Relaxed crystal structures

Cu15RhB16S32 (P-4), relaxed in r2SCANh:
{"group": "P-4", "cell": {"a": 10.051, "c": 8.916}, "sites": [["Rh", "1a", 0, 0, 0], ["Cu", "1c", 0.5, 0.5, 0], ["Cu", "2g", 0, 0.5, 0.003], ["Cu", "4h", 0.248, 0.2486, 0.5009], ["Cu", "4h", 0.0035, 0.2463, 0.2455], ["Cu", "4h", 0.5007, 0.2504, 0.2522], ["B", "1b", 0, 0, 0.5], ["B", "1d", 0.5, 0.5, 0.5], ["B", "2g", 0, 0.5, 0.5001], ["B", "4h", 0.2549, 0.2536, -0.0016], ["B", "4h", 0.2515, -0.0001, 0.2464], ["B", "4h", 0.2503, 0.4992, 0.2515], ["S", "4h", 0.1572, 0.1275, 0.1156], ["S", "4h", 0.6504, 0.126, 0.1243], ["S", "4h", 0.154, 0.6238, 0.1276], ["S", "4h", 0.65, 0.6237, 0.1263], ["S", "4h", 0.0963, 0.1245, 0.6279], ["S", "4h", 0.5986, 0.1244, 0.625], ["S", "4h", 0.0975, 0.6256, 0.6255], ["S", "4h", 0.5971, 0.6258, 0.6234]]}

Cu16B15PS32 (P-4), relaxed in r2SCANh:
{"group": "P-4", "cell": {"a": 10.035, "c": 9.146}, "sites": [["Cu", "1a", 0, 0, 0], ["Cu", "1c", 0.5, 0.5, 0], ["Cu", "2g", 0, 0.5, 0.0172], ["Cu", "4h", 0.2528, 0.2525, 0.4959], ["Cu", "4h", 0.0053, 0.2502, 0.2434], ["Cu", "4h", 0.501, 0.2504, 0.2522], ["P", "1b", 0, 0, 0.5], ["B", "1d", 0.5, 0.5, 0.5], ["B", "2g", 0, 0.5, 0.5007], ["B", "4h", 0.2525, 0.2535, 0.0016], ["B", "4h", 0.2622, -0.0057, 0.2375], ["B", "4h", 0.2523, 0.5002, 0.2513], ["S", "4h", 0.1582, 0.1228, 0.1214], ["S", "4h", 0.6409, 0.1263, 0.1126], ["S", "4h", 0.1577, 0.6253, 0.1271], ["S", "4h", 0.6494, 0.6245, 0.1278], ["S", "4h", 0.1144, 0.1468, 0.6508], ["S", "4h", 0.5976, 0.1249, 0.6264], ["S", "4h", 0.0962, 0.624, 0.6264], ["S", "4h", 0.5972, 0.6242, 0.6233]]}

Cu16GaB15S32 (P-4), relaxed in r2SCANh:
{"group": "P-4", "cell": {"a": 10.04, "c": 9.092}, "sites": [["Cu", "1a", 0, 0, 0], ["Cu", "1c", 0.5, 0.5, 0], ["Cu", "2g", 0, 0.5, 0.012], ["Cu", "4h", 0.2536, 0.2533, 0.4964], ["Cu", "4h", 0.0043, 0.2521, 0.2431], ["Cu", "4h", 0.5007, 0.2502, 0.2518], ["Ga", "1b", 0, 0, 0.5], ["B", "1d", 0.5, 0.5, 0.5], ["B", "2g", 0, 0.5, 0.5003], ["B", "4h", 0.252, 0.2526, 0.0013], ["B", "4h", 0.2591, -0.0041, 0.2411], ["B", "4h", 0.2519, 0.5001, 0.2507], ["S", "4h", 0.1567, 0.1234, 0.1226], ["S", "4h", 0.6442, 0.126, 0.1162], ["S", "4h", 0.1567, 0.6248, 0.1259], ["S", "4h", 0.6502, 0.6247, 0.1271], ["S", "4h", 0.111, 0.1415, 0.644], ["S", "4h", 0.5973, 0.1251, 0.6263], ["S", "4h", 0.0965, 0.6243, 0.6258], ["S", "4h", 0.597, 0.6241, 0.624]]}

TlCu16B15S32 (P-4), relaxed in r2SCANh:
{"group": "P-4", "cell": {"a": 10.069, "c": 9.158}, "sites": [["Cu", "1a", 0, 0, 0], ["Cu", "1c", 0.5, 0.5, 0], ["Cu", "2g", 0, 0.5, 0.0186], ["Cu", "4h", 0.2548, 0.2551, 0.4949], ["Cu", "4h", 0.0074, 0.2553, 0.2369], ["Cu", "4h", 0.5007, 0.2497, 0.2531], ["Tl", "1b", 0, 0, 0.5], ["B", "1d", 0.5, 0.5, 0.5], ["B", "2g", 0, 0.5, 0.5001], ["B", "4h", 0.2535, 0.2543, 0.0021], ["B", "4h", 0.2635, -0.0068, 0.2365], ["B", "4h", 0.2536, 0.4999, 0.2511], ["S", "4h", 0.1594, 0.1225, 0.1208], ["S", "4h", 0.6396, 0.1267, 0.1113], ["S", "4h", 0.16, 0.6233, 0.1254], ["S", "4h", 0.6485, 0.6248, 0.1285], ["S", "4h", 0.122, 0.1511, 0.6582], ["S", "4h", 0.5971, 0.1253, 0.6271], ["S", "4h", 0.0953, 0.6245, 0.6257], ["S", "4h", 0.5966, 0.6234, 0.6234]]}

Cu16AuB15S32 (P-4), relaxed in r2SCANh:
{"group": "P-4", "cell": {"a": 10.042, "c": 9.138}, "sites": [["Cu", "1a", 0, 0, 0], ["Cu", "1c", 0.5, 0.5, 0], ["Cu", "2g", 0, 0.5, 0.0175], ["Cu", "4h", 0.2518, 0.2538, 0.4988], ["Cu", "4h", 0.0025, 0.2513, 0.24], ["Cu", "4h", 0.5007, 0.25, 0.2532], ["Au", "1b", 0, 0, 0.5], ["B", "1d", 0.5, 0.5, 0.5], ["B", "2g", 0, 0.5, 0.5005], ["B", "4h", 0.252, 0.2539, 0.0025], ["B", "4h", 0.2617, -0.0075, 0.2387], ["B", "4h", 0.2524, 0.4995, 0.252], ["S", "4h", 0.1586, 0.1228, 0.1215], ["S", "4h", 0.6401, 0.1268, 0.1122], ["S", "4h", 0.1584, 0.624, 0.126], ["S", "4h", 0.6488, 0.6245, 0.1284], ["S", "4h", 0.1166, 0.1481, 0.6534], ["S", "4h", 0.5985, 0.1246, 0.627], ["S", "4h", 0.096, 0.6246, 0.625], ["S", "4h", 0.5968, 0.6241, 0.6231]]}

Cu16B16PoS31 (P2), relaxed in r2SCANh:
{"group": "P2", "cell": {"a": 9.051, "b": 10.024, "c": 10.105, "beta": 90.37}, "sites": [["Po", "1a", 0, 0.1342, 0], ["Cu", "2e", 0.8479, 0.9739, 0.8571], ["Cu", "2e", 0.8749, 0.4958, 0.8783], ["Cu", "2e", 0.874, -0.0005, 0.3754], ["Cu", "2e", 0.8726, 0.5009, 0.3784], ["Cu", "2e", 0.3732, 0.2509, 0.124], ["Cu", "2e", 0.3702, 0.7508, 0.1279], ["Cu", "2e", 0.3837, 0.2553, 0.62], ["Cu", "2e", 0.3748, 0.7501, 0.625], ["B", "2e", 0.8577, 0.2578, 0.1419], ["B", "2e", 0.8743, 0.7486, 0.1272], ["B", "2e", 0.8761, 0.2507, 0.6233], ["B", "2e", 0.8765, 0.7475, 0.623], ["B", "2e", 0.3792, 0.0006, 0.8709], ["B", "2e", 0.3791, 0.5045, 0.8742], ["B", "2e", 0.3749, -0.0005, 0.3779], ["B", "2e", 0.3738, 0.5016, 0.3748], ["S", "1a", 0, 0.6531, 0], ["S", "1b", 0, 0.1524, 0.5], ["S", "1b", 0, 0.6504, 0.5], ["S", "2e", -0.0015, 0.8448, 0.2543], ["S", "2e", 0.9975, 0.3517, 0.2555], ["S", "1c", 0.5, 0.0977, 0], ["S", "1c", 0.5, 0.6033, 0], ["S", "1d", 0.5, 0.0949, 0.5], ["S", "1d", 0.5, 0.5988, 0.5], ["S", "2e", 0.4961, 0.4059, 0.2493], ["S", "2e", 0.4972, 0.9018, 0.2519], ["S", "2e", 0.256, 0.3781, 0.9659], ["S", "2e", 0.2556, 0.8725, 0.9659], ["S", "2e", 0.2515, 0.3757, 0.4723], ["S", "2e", 0.2491, 0.8739, 0.4731], ["S", "2e", 0.2536, 0.1261, 0.2814], ["S", "2e", 0.2471, 0.6242, 0.278], ["S", "2e", 0.2608, 0.1269, 0.7673], ["S", "2e", 0.2505, 0.6251, 0.7754]]}

Cu16ReB15S32 (P-4), relaxed in r2SCANh:
{"group": "P-4", "cell": {"a": 10.027, "c": 9.115}, "sites": [["Cu", "1a", 0, 0, 0], ["Cu", "1c", 0.5, 0.5, 0], ["Cu", "2g", 0, 0.5, 0.0143], ["Cu", "4h", 0.2532, 0.2539, 0.4979], ["Cu", "4h", 0.0017, 0.2461, 0.2483], ["Cu", "4h", 0.5003, 0.2509, 0.2521], ["Re", "1b", 0, 0, 0.5], ["B", "1d", 0.5, 0.5, 0.5], ["B", "2g", 0, 0.5, 0.501], ["B", "4h", 0.2516, 0.2528, 0.0012], ["B", "4h", 0.2609, -0.0046, 0.2378], ["B", "4h", 0.251, 0.5, 0.2509], ["S", "4h", 0.1571, 0.1233, 0.1223], ["S", "4h", 0.6425, 0.1265, 0.1149], ["S", "4h", 0.156, 0.6263, 0.1274], ["S", "4h", 0.6504, 0.6244, 0.1269], ["S", "4h", 0.1086, 0.1444, 0.6425], ["S", "4h", 0.5979, 0.1244, 0.6264], ["S", "4h", 0.0967, 0.6244, 0.6261], ["S", "4h", 0.5966, 0.6243, 0.624]]}

Cu15IrB16S32 (P-4), relaxed in r2SCANh:
{"group": "P-4", "cell": {"a": 10.049, "c": 8.919}, "sites": [["Ir", "1a", 0, 0, 0], ["Cu", "1c", 0.5, 0.5, 0], ["Cu", "2g", 0, 0.5, 0.0031], ["Cu", "4h", 0.248, 0.2486, 0.5008], ["Cu", "4h", 0.0035, 0.2463, 0.2457], ["Cu", "4h", 0.5008, 0.2503, 0.2522], ["B", "1b", 0, 0, 0.5], ["B", "1d", 0.5, 0.5, 0.5], ["B", "2g", 0, 0.5, 0.5002], ["B", "4h", 0.2551, 0.2538, -0.002], ["B", "4h", 0.2515, -0.0002, 0.2465], ["B", "4h", 0.2503, 0.4991, 0.2516], ["S", "4h", 0.1567, 0.1272, 0.1145], ["S", "4h", 0.6504, 0.1259, 0.1243], ["S", "4h", 0.1541, 0.6236, 0.1277], ["S", "4h", 0.6501, 0.6239, 0.1264], ["S", "4h", 0.0963, 0.1245, 0.6278], ["S", "4h", 0.5986, 0.1244, 0.625], ["S", "4h", 0.0976, 0.6256, 0.6256], ["S", "4h", 0.5971, 0.6258, 0.6234]]}

Cu16MnB15S32 (P-4), relaxed in r2SCANh:
{"group": "P-4", "cell": {"a": 10.038, "c": 9.12}, "sites": [["Cu", "1a", 0, 0, 0], ["Cu", "1c", 0.5, 0.5, 0], ["Cu", "2g", 0, 0.5, 0.0162], ["Cu", "4h", 0.2524, 0.2527, 0.4975], ["Cu", "4h", 0.0021, 0.2497, 0.2434], ["Cu", "4h", 0.5013, 0.2506, 0.2521], ["Mn", "1b", 0, 0, 0.5], ["B", "1d", 0.5, 0.5, 0.5], ["B", "2g", 0, 0.5, 0.5005], ["B", "4h", 0.2517, 0.2533, 0.002], ["B", "4h", 0.2615, -0.0065, 0.2394], ["B", "4h", 0.2519, 0.4998, 0.2516], ["S", "4h", 0.158, 0.1229, 0.1222], ["S", "4h", 0.6413, 0.1264, 0.1129], ["S", "4h", 0.1575, 0.6251, 0.1266], ["S", "4h", 0.6495, 0.6245, 0.1278], ["S", "4h", 0.1114, 0.1457, 0.6476], ["S", "4h", 0.5983, 0.1246, 0.6268], ["S", "4h", 0.0966, 0.6236, 0.6259], ["S", "4h", 0.597, 0.6244, 0.6232]]}

Cu15AuB16S32 (P-4), relaxed in r2SCANh:
{"group": "P-4", "cell": {"a": 10.045, "c": 8.995}, "sites": [["Au", "1a", 0, 0, 0], ["Cu", "1c", 0.5, 0.5, 0], ["Cu", "2g", 0, 0.5, 0.0004], ["Cu", "4h", 0.2497, 0.25, 0.5], ["Cu", "4h", -0.0034, 0.2507, 0.2512], ["Cu", "4h", 0.5006, 0.2494, 0.2509], ["B", "1b", 0, 0, 0.5], ["B", "1d", 0.5, 0.5, 0.5], ["B", "2g", 0, 0.5, 0.4981], ["B", "4h", 0.2534, 0.2526, 0.001], ["B", "4h", 0.2526, 0.0005, 0.2515], ["B", "4h", 0.2507, 0.5002, 0.2504], ["S", "4h", 0.1601, 0.133, 0.1335], ["S", "4h", 0.6523, 0.125, 0.124], ["S", "4h", 0.1536, 0.6244, 0.1246], ["S", "4h", 0.6499, 0.6229, 0.1257], ["S", "4h", 0.0965, 0.1258, 0.6249], ["S", "4h", 0.5973, 0.1251, 0.6258], ["S", "4h", 0.0972, 0.6235, 0.623], ["S", "4h", 0.5977, 0.625, 0.6243]]}

Cu16SiB16S31 (P2), relaxed in r2SCAN:
{"group": "P2", "cell": {"a": 9.056, "b": 10.043, "c": 9.936, "beta": 90.78}, "sites": [["Si", "1a", 0, 0.1599, 0], ["Cu", "2e", 0.8857, 0.9937, 0.8868], ["Cu", "2e", 0.8757, 0.498, 0.8769], ["Cu", "2e", 0.8749, -0.0001, 0.3744], ["Cu", "2e", 0.8739, 0.4987, 0.3791], ["Cu", "2e", 0.3732, 0.2487, 0.1251], ["Cu", "2e", 0.3739, 0.7487, 0.1269], ["Cu", "2e", 0.3809, 0.2512, 0.6238], ["Cu", "2e", 0.3768, 0.7499, 0.6251], ["B", "2e", 0.8658, 0.2549, 0.1274], ["B", "2e", 0.8732, 0.7483, 0.1263], ["B", "2e", 0.8787, 0.2512, 0.627], ["B", "2e", 0.8757, 0.7491, 0.6244], ["B", "2e", 0.3765, 0.0015, 0.8724], ["B", "2e", 0.378, 0.5023, 0.8745], ["B", "2e", 0.3728, -0.0018, 0.3733], ["B", "2e", 0.3737, 0.5003, 0.3746], ["S", "1a", 0, 0.6522, 0], ["S", "1b", 0, 0.1527, 0.5], ["S", "1b", 0, 0.6517, 0.5], ["S", "2e", -0.0015, 0.8471, 0.2513], ["S", "2e", 0.9974, 0.3517, 0.2515], ["S", "1c", 0.5, 0.0992, 0], ["S", "1c", 0.5, 0.6021, 0], ["S", "1d", 0.5, 0.0975, 0.5], ["S", "1d", 0.5, 0.5986, 0.5], ["S", "2e", 0.4972, 0.4035, 0.2497], ["S", "2e", 0.4977, 0.9019, 0.2502], ["S", "2e", 0.2547, 0.3793, 0.971], ["S", "2e", 0.2546, 0.8728, 0.9703], ["S", "2e", 0.2515, 0.3732, 0.4721], ["S", "2e", 0.2495, 0.8753, 0.4737], ["S", "2e", 0.241, 0.123, 0.2699], ["S", "2e", 0.2479, 0.625, 0.2765], ["S", "2e", 0.2555, 0.1273, 0.7724], ["S", "2e", 0.2506, 0.625, 0.7741]]}

Cu16TcB15S32 (P-4), relaxed in r2SCANh:
{"group": "P-4", "cell": {"a": 10.025, "c": 9.114}, "sites": [["Cu", "1a", 0, 0, 0], ["Cu", "1c", 0.5, 0.5, 0], ["Cu", "2g", 0, 0.5, 0.014], ["Cu", "4h", 0.2529, 0.2534, 0.4982], ["Cu", "4h", 0.0015, 0.2461, 0.248], ["Cu", "4h", 0.5004, 0.2509, 0.252], ["Tc", "1b", 0, 0, 0.5], ["B", "1d", 0.5, 0.5, 0.5], ["B", "2g", 0, 0.5, 0.5008], ["B", "4h", 0.2516, 0.2527, 0.0012], ["B", "4h", 0.2606, -0.0047, 0.2384], ["B", "4h", 0.251, 0.4999, 0.2509], ["S", "4h", 0.1571, 0.1233, 0.1224], ["S", "4h", 0.6426, 0.1265, 0.115], ["S", "4h", 0.1559, 0.6261, 0.1273], ["S", "4h", 0.6504, 0.6244, 0.1269], ["S", "4h", 0.1085, 0.1442, 0.6427], ["S", "4h", 0.598, 0.1244, 0.6264], ["S", "4h", 0.0968, 0.6243, 0.626], ["S", "4h", 0.5967, 0.6244, 0.624]]}

Cu16TcB15S32 (P-4), relaxed in HSEsol:
{"group": "P-4", "cell": {"a": 9.97, "c": 9.045}, "sites": [["Cu", "1a", 0, 0, 0], ["Cu", "1c", 0.5, 0.5, 0], ["Cu", "2g", 0, 0.5, 0.015], ["Cu", "4h", 0.253, 0.2534, 0.4975], ["Cu", "4h", 0.0022, 0.2461, 0.248], ["Cu", "4h", 0.5004, 0.2509, 0.2522], ["Tc", "1b", 0, 0, 0.5], ["B", "1d", 0.5, 0.5, 0.5], ["B", "2g", 0, 0.5, 0.5007], ["B", "4h", 0.2517, 0.2528, 0.001], ["B", "4h", 0.261, -0.0043, 0.238], ["B", "4h", 0.251, 0.5, 0.251], ["S", "4h", 0.1576, 0.1232, 0.1222], ["S", "4h", 0.6426, 0.1266, 0.1147], ["S", "4h", 0.1563, 0.6265, 0.1278], ["S", "4h", 0.6507, 0.6243, 0.127], ["S", "4h", 0.1081, 0.1444, 0.6428], ["S", "4h", 0.5977, 0.1243, 0.6264], ["S", "4h", 0.0965, 0.6244, 0.6261], ["S", "4h", 0.5964, 0.6245, 0.6239]]}
